Relaxed surfaces of Sc5Ir4Si10 (P4/mbm)

Miller indices refer to the conventional cell with roughly a = 12.4 Å, c = 4.1 Å. A slab's termination, or an adsorbate's site, needn't be the most stable one. Unless it was free, the lattice is the bulk crystal's, which may come from another functional.

A (110) slab with Sc6Si20 beyond the crystal's formula (8 Ir, 16 Sc and 40 Si atoms), relaxed in r2SCAN:
64
Lattice="4.0828 0 0 0 17.4574 0 0 0 28.291" pbc="T T F"
Si 0 10.886 7.43
Si 0 15.3 7.43
Si 0 2.35 7.843
Si 0 6.379 7.843
Sc 2.041 13.093 7.847
Sc 2.041 4.364 8.368
Si 2.041 10.448 8.61
Si 2.041 15.738 8.61
Si 2.041 1.622 8.748
Si 2.041 7.107 8.748
Si 0 11.913 9.561
Si 0 14.273 9.561
Sc 0 8.784 9.661
Sc 0 17.403 9.661
Si 0 3.213 10.105
Si 0 5.516 10.105
Sc 2.041 13.093 11.119
Si 2.041 1.203 11.198
Si 2.041 7.526 11.198
Si 2.041 10.045 11.176
Si 2.041 16.141 11.176
Ir 0 11.036 11.771
Ir 0 15.15 11.771
Ir 0 1.971 12.077
Ir 0 6.757 12.077
Sc 2.041 4.364 12.168
Si 0 9.019 12.984
Si 0 13.093 12.997
Si 0 17.167 12.984
Sc 2.041 1.341 14.146
Si 0 3.202 14.146
Si 0 5.527 14.146
Sc 2.041 7.388 14.146
Sc 2.041 11.107 14.146
Sc 2.041 15.079 14.146
Si 0 9.019 15.307
Si 0 13.093 15.294
Si 0 17.167 15.307
Sc 2.041 4.364 16.123
Ir 0 1.971 16.214
Ir 0 6.757 16.214
Ir 0 11.036 16.52
Ir 0 15.15 16.52
Si 2.041 1.203 17.093
Si 2.041 7.526 17.093
Si 2.041 10.045 17.115
Si 2.041 16.141 17.115
Sc 2.041 13.093 17.172
Si 0 3.213 18.186
Si 0 5.516 18.186
Sc 0 8.784 18.63
Sc 0 17.403 18.63
Si 0 11.913 18.73
Si 0 14.273 18.73
Si 2.041 1.622 19.544
Si 2.041 7.107 19.544
Si 2.041 10.448 19.681
Si 2.041 15.738 19.681
Sc 2.041 4.364 19.923
Si 0 2.35 20.448
Si 0 6.379 20.448
Sc 2.041 13.093 20.444
Si 0 10.886 20.861
Si 0 15.3 20.861

A (110) slab with Sc6Si12 beyond the crystal's formula (8 Ir, 16 Sc and 32 Si atoms), relaxed in r2SCAN:
56
Lattice="4.0828 0 0 0 17.4574 0 0 0 27.7211" pbc="T T F"
Si 0 2.147 7.565
Si 0 6.582 7.565
Sc 2.041 4.364 7.919
Si 0 9.019 8.278
Si 0 13.093 8.255
Si 0 17.167 8.278
Sc 2.041 11.102 9.347
Sc 2.041 15.084 9.347
Sc 2.041 1.305 9.381
Sc 2.041 7.424 9.381
Si 0 3.22 9.658
Si 0 5.509 9.658
Si 0 13.093 10.524
Si 0 8.978 10.646
Si 0 17.208 10.646
Sc 2.041 4.364 11.638
Ir 0 2.018 11.655
Ir 0 6.711 11.655
Ir 0 11.058 11.83
Ir 0 15.128 11.83
Si 2.041 1.117 12.246
Si 2.041 7.611 12.246
Si 2.041 10.017 12.184
Si 2.041 16.17 12.184
Sc 2.041 13.093 12.387
Si 0 3.208 13.658
Si 0 5.521 13.658
Sc 0 0 13.861
Sc 0 8.729 13.861
Si 0 11.936 14.063
Si 0 14.25 14.063
Sc 2.041 4.364 15.334
Si 2.041 1.288 15.537
Si 2.041 7.441 15.537
Si 2.041 9.846 15.476
Si 2.041 16.34 15.476
Ir 0 2.329 15.891
Ir 0 6.4 15.891
Ir 0 10.746 16.066
Sc 2.041 13.093 16.083
Ir 0 15.44 16.066
Si 0 0.249 17.075
Si 0 8.479 17.075
Si 0 4.364 17.197
Si 0 11.948 18.063
Si 0 14.238 18.063
Sc 2.041 10.034 18.34
Sc 2.041 16.153 18.34
Sc 2.041 2.373 18.374
Sc 2.041 6.356 18.374
Si 0 0.29 19.443
Si 0 8.439 19.443
Si 0 4.364 19.466
Sc 2.041 13.093 19.802
Si 0 10.876 20.156
Si 0 15.31 20.156

A (110) slab with Sc6Si16 beyond the crystal's formula (8 Ir, 16 Sc and 36 Si atoms), relaxed in r2SCAN:
60
Lattice="4.0828 0 0 0 17.4574 0 0 0 28.3982" pbc="T T F"
Si 0 11.083 7.455
Si 0 15.103 7.455
Si 0 2.112 7.835
Si 0 6.617 7.835
Sc 2.041 4.364 8.223
Si 0 9.074 8.66
Si 0 13.093 8.659
Si 0 17.112 8.66
Sc 2.041 1.32 9.756
Sc 2.041 7.409 9.756
Si 0 3.204 9.923
Si 0 5.525 9.923
Sc 2.041 11.038 9.872
Sc 2.041 15.148 9.872
Si 0 9.008 11.015
Si 0 13.093 10.961
Si 0 17.178 11.015
Ir 0 1.98 11.919
Sc 2.041 4.364 11.911
Ir 0 6.749 11.919
Ir 0 11.049 12.199
Ir 0 15.137 12.199
Si 2.041 1.228 12.766
Si 2.041 7.5 12.766
Sc 2.041 13.093 12.829
Si 2.041 10.077 12.863
Si 2.041 16.109 12.863
Si 0 3.2 13.929
Si 0 5.528 13.929
Sc 0 0 14.199
Sc 0 8.729 14.199
Si 0 11.929 14.469
Si 0 14.257 14.469
Si 2.041 1.348 15.535
Si 2.041 7.38 15.535
Sc 2.041 4.364 15.569
Si 2.041 9.957 15.632
Si 2.041 16.229 15.632
Ir 0 2.321 16.199
Ir 0 6.408 16.199
Ir 0 10.708 16.479
Sc 2.041 13.093 16.487
Ir 0 15.478 16.479
Si 0 0.279 17.383
Si 0 4.364 17.437
Si 0 8.45 17.383
Sc 2.041 2.309 18.526
Sc 2.041 6.42 18.526
Si 0 11.933 18.475
Si 0 14.254 18.475
Sc 2.041 10.048 18.642
Sc 2.041 16.138 18.642
Si 0 0.346 19.738
Si 0 4.364 19.739
Si 0 8.383 19.738
Sc 2.041 13.093 20.176
Si 0 10.84 20.563
Si 0 15.346 20.563
Si 0 2.354 20.944
Si 0 6.375 20.944

A (110) slab with Sc4Si6 beyond the crystal's formula (8 Ir, 14 Sc and 26 Si atoms), relaxed in r2SCAN:
48
Lattice="4.0828 0 0 0 17.4574 0 0 0 25.9671" pbc="T T F"
Si 0 0.714 7.6
Si 0 8.015 7.6
Sc 2.041 9.925 8.333
Sc 2.041 16.261 8.333
Si 0 11.944 8.603
Si 0 14.242 8.603
Sc 2.041 2.321 8.831
Sc 2.041 6.408 8.831
Si 0 4.364 9.673
Si 0 0.322 9.862
Si 0 8.407 9.862
Sc 2.041 13.093 10.544
Ir 0 10.711 10.628
Ir 0 15.475 10.628
Ir 0 2.355 11.136
Ir 0 6.374 11.136
Si 2.041 9.842 11.307
Si 2.041 16.344 11.307
Si 2.041 1.345 11.593
Sc 2.041 4.364 11.598
Si 2.041 7.384 11.593
Si 0 11.943 12.602
Si 0 14.243 12.602
Sc 0 0 12.984
Sc 0 8.729 12.984
Si 0 3.214 13.365
Si 0 5.515 13.365
Si 2.041 10.074 14.374
Sc 2.041 13.093 14.369
Si 2.041 16.112 14.374
Si 2.041 1.113 14.66
Si 2.041 7.616 14.66
Ir 0 11.083 14.831
Ir 0 15.103 14.831
Ir 0 1.982 15.339
Ir 0 6.746 15.339
Sc 2.041 4.364 15.423
Si 0 9.051 16.105
Si 0 17.135 16.105
Si 0 13.093 16.294
Sc 2.041 11.05 17.136
Sc 2.041 15.136 17.136
Si 0 3.215 17.364
Si 0 5.514 17.364
Sc 2.041 1.196 17.634
Sc 2.041 7.533 17.634
Si 0 9.443 18.367
Si 0 16.743 18.367

A (110) slab with Sc8Si10 beyond the crystal's formula (16 Ir, 28 Sc and 50 Si atoms), relaxed in r2SCAN:
94
Lattice="8.1657 0 0 0 17.4574 0 0 0 25.9671" pbc="T T F"
Si 0 0.72 7.608
Si 4.083 0.697 7.616
Si 0 8.036 7.62
Sc 2.041 16.27 8.345
Sc 6.125 16.27 8.345
Sc 1.952 9.981 8.436
Sc 6.213 9.981 8.436
Si 4.083 11.894 8.547
Si 0 11.958 8.622
Si 4.083 14.199 8.627
Si 0 14.251 8.605
Sc 2.046 2.329 8.836
Sc 6.119 2.329 8.836
Sc 1.922 6.388 8.964
Sc 6.243 6.388 8.964
Si 4.083 8.345 9.513
Si 4.083 4.378 9.636
Si 0 4.342 9.689
Si 0 0.326 9.869
Si 4.083 0.315 9.882
Si 0 8.414 9.897
Sc 2.031 13.08 10.544
Sc 6.134 13.08 10.544
Ir 4.083 10.663 10.589
Ir 0 15.482 10.626
Ir 4.083 15.454 10.632
Ir 0 10.701 10.654
Ir 0 2.35 11.149
Ir 4.083 2.372 11.133
Ir 0 6.384 11.145
Ir 4.083 6.406 11.051
Si 2.046 16.346 11.312
Si 6.119 16.346 11.312
Si 2.053 9.873 11.396
Si 6.113 9.873 11.396
Si 2.048 1.346 11.597
Si 6.118 1.346 11.597
Sc 2.049 4.359 11.614
Sc 6.117 4.359 11.614
Si 2.058 7.362 11.694
Si 6.108 7.362 11.694
Si 4.083 11.878 12.609
Si 0 11.951 12.603
Si 4.083 14.2 12.597
Si 0 14.251 12.597
Sc 0 0 12.984
Sc 4.083 0 12.984
Sc 0 8.729 12.984
Sc 4.083 8.729 12.984
Si 0 3.207 13.37
Si 4.083 3.258 13.37
Si 0 5.506 13.364
Si 4.083 5.579 13.358
Si 2.058 10.096 14.273
Si 6.108 10.096 14.273
Sc 2.049 13.098 14.353
Sc 6.117 13.098 14.353
Si 2.048 16.112 14.371
Si 6.118 16.112 14.371
Si 2.053 7.585 14.571
Si 6.113 7.585 14.571
Si 2.046 1.111 14.655
Si 6.119 1.111 14.655
Ir 0 11.074 14.822
Ir 0 15.107 14.818
Ir 4.083 15.086 14.834
Ir 4.083 11.052 14.917
Ir 0 1.975 15.341
Ir 4.083 2.004 15.335
Ir 0 6.756 15.313
Sc 2.031 4.378 15.423
Sc 6.134 4.378 15.423
Ir 4.083 6.794 15.378
Si 0 9.043 16.07
Si 0 17.131 16.098
Si 4.083 17.142 16.085
Si 0 13.115 16.278
Si 4.083 13.079 16.331
Si 4.083 9.112 16.454
Sc 1.922 11.069 17.003
Sc 6.243 11.069 17.003
Sc 2.046 15.128 17.131
Sc 6.119 15.128 17.131
Si 4.083 3.258 17.34
Si 0 5.499 17.345
Si 0 3.206 17.362
Si 4.083 5.564 17.42
Sc 1.952 7.477 17.531
Sc 6.213 7.477 17.531
Sc 2.041 1.187 17.622
Sc 6.125 1.187 17.622
Si 0 9.422 18.347
Si 0 16.738 18.36
Si 4.083 16.761 18.351

A (110) slab (32 Ir, 40 Sc and 80 Si atoms), relaxed in r2SCAN:
152
Lattice="8.1657 0 0 0 17.4574 0 0 0 32.3574" pbc="T T F"
Si 4.916 14.704 7.314
Si 7.358 14.704 7.314
Sc 0.316 17.176 7.749
Sc 3.792 17.176 7.749
Si 2.054 1.705 8.388
Si 0.254 12.988 8.424
Si 3.854 12.988 8.424
Si 2.054 15.132 8.531
Si 6.137 1.293 8.823
Sc 6.137 4.393 8.787
Sc 2.054 4.525 8.822
Si 6.137 9.966 8.91
Si 2.054 7.476 8.983
Si 6.137 7.509 8.981
Si 2.054 9.897 8.982
Si 6.137 16.205 9.039
Ir 0.027 2.23 9.408
Ir 4.081 2.23 9.408
Ir 0.006 6.393 9.55
Ir 4.102 6.393 9.55
Ir 0.019 10.936 9.673
Ir 4.09 10.936 9.673
Ir 4.115 15.278 9.797
Ir 8.159 15.278 9.797
Sc 6.137 13.124 10.1
Si 0.03 8.582 10.374
Si 4.079 8.582 10.374
Sc 2.054 13.039 10.4
Si 4.179 0.196 10.563
Si 8.095 0.196 10.563
Si 4.13 4.283 10.592
Si 8.145 4.283 10.592
Sc 2.054 2.283 11.718
Sc 2.054 16.056 11.681
Sc 6.137 2.257 11.764
Sc 6.137 6.311 11.82
Sc 2.054 6.36 11.849
Sc 2.054 10.038 11.847
Sc 6.137 10.037 11.778
Si 4.112 11.896 11.87
Si 8.162 11.896 11.87
Si 0.003 14.218 11.935
Si 4.106 14.218 11.935
Sc 6.137 16.081 11.889
Si 4.112 8.389 12.811
Si 8.162 8.389 12.811
Si 0.067 0.26 12.912
Si 4.041 0.26 12.912
Si 0.006 4.313 12.917
Si 4.103 4.313 12.917
Sc 2.054 13.083 13.839
Ir 0.005 10.646 13.864
Ir 4.104 10.646 13.864
Sc 6.137 13.054 13.882
Ir 0.011 15.475 13.914
Ir 4.098 15.475 13.914
Ir 0.019 2.268 14.143
Ir 4.09 2.268 14.143
Ir 0.015 6.385 14.116
Ir 4.094 6.385 14.116
Sc 2.054 4.311 14.782
Sc 6.137 4.329 14.79
Si 2.054 10.033 14.82
Si 6.137 9.962 14.788
Si 2.054 16.184 14.799
Si 6.137 16.155 14.845
Si 2.054 1.358 14.917
Si 6.137 1.358 14.89
Si 2.054 7.28 14.891
Si 6.137 7.314 14.853
Si 0.035 11.876 15.885
Si 4.074 11.876 15.885
Si 0.008 14.226 15.91
Si 4.1 14.226 15.91
Sc 0.008 8.693 16.128
Sc 4.1 8.693 16.128
Sc 0.017 17.422 16.191
Sc 4.091 17.422 16.191
Si 4.118 3.147 16.433
Si 8.157 3.147 16.433
Si 0.018 5.497 16.409
Si 4.091 5.497 16.409
Si 2.054 10.087 17.428
Si 6.137 10.086 17.401
Si 6.137 16.008 17.427
Si 2.054 1.233 17.531
Si 6.137 1.304 17.499
Si 2.054 7.427 17.473
Si 6.137 7.455 17.519
Sc 6.137 13.04 17.536
Sc 2.054 13.058 17.529
Si 2.054 16.043 17.465
Ir 0.007 10.997 18.175
Ir 4.102 10.997 18.175
Ir 0.011 15.114 18.202
Ir 4.097 15.114 18.202
Sc 2.054 4.325 18.436
Ir 0.015 6.747 18.404
Ir 4.093 6.747 18.404
Ir 0.021 1.917 18.455
Ir 4.088 1.917 18.455
Sc 6.137 4.354 18.48
Si 4.15 8.989 19.406
Si 8.124 8.989 19.406
Si 0.02 13.042 19.402
Si 4.088 13.042 19.402
Si 0.029 17.117 19.508
Si 4.08 17.117 19.508
Si 0.029 3.167 20.449
Si 4.079 3.167 20.449
Si 0.023 5.489 20.384
Si 4.085 5.489 20.384
Sc 2.054 7.352 20.43
Sc 2.054 1.308 20.54
Sc 6.137 1.309 20.472
Sc 2.054 15.04 20.499
Sc 6.137 15.088 20.469
Sc 6.137 7.327 20.637
Sc 2.054 10.985 20.555
Sc 6.137 11.012 20.6
Si 0.047 13.011 21.726
Si 4.062 13.011 21.726
Si 0.096 8.925 21.755
Si 4.012 8.925 21.755
Sc 6.137 4.31 21.918
Si 4.112 17.31 21.944
Si 8.162 17.31 21.944
Sc 2.054 4.395 22.219
Ir 0.032 6.55 22.522
Ir 4.076 6.55 22.522
Ir 0.007 2.208 22.646
Ir 4.102 2.208 22.646
Ir 0.019 15.122 22.769
Ir 4.089 15.122 22.769
Ir 4.11 10.959 22.911
Ir 8.164 10.959 22.911
Si 6.137 1.168 23.336
Si 2.054 7.476 23.279
Si 2.054 16.238 23.338
Si 6.137 16.205 23.335
Si 2.054 1.237 23.409
Si 2.054 10.022 23.495
Sc 2.054 13.121 23.531
Sc 6.137 13.254 23.497
Si 6.137 6.404 23.787
Si 4.337 4.26 23.894
Si 7.937 4.26 23.894
Si 6.137 10.434 23.93
Sc 4.399 8.447 24.569
Sc 7.875 8.447 24.569
Si 0.833 5.976 25.004
Si 3.275 5.976 25.004
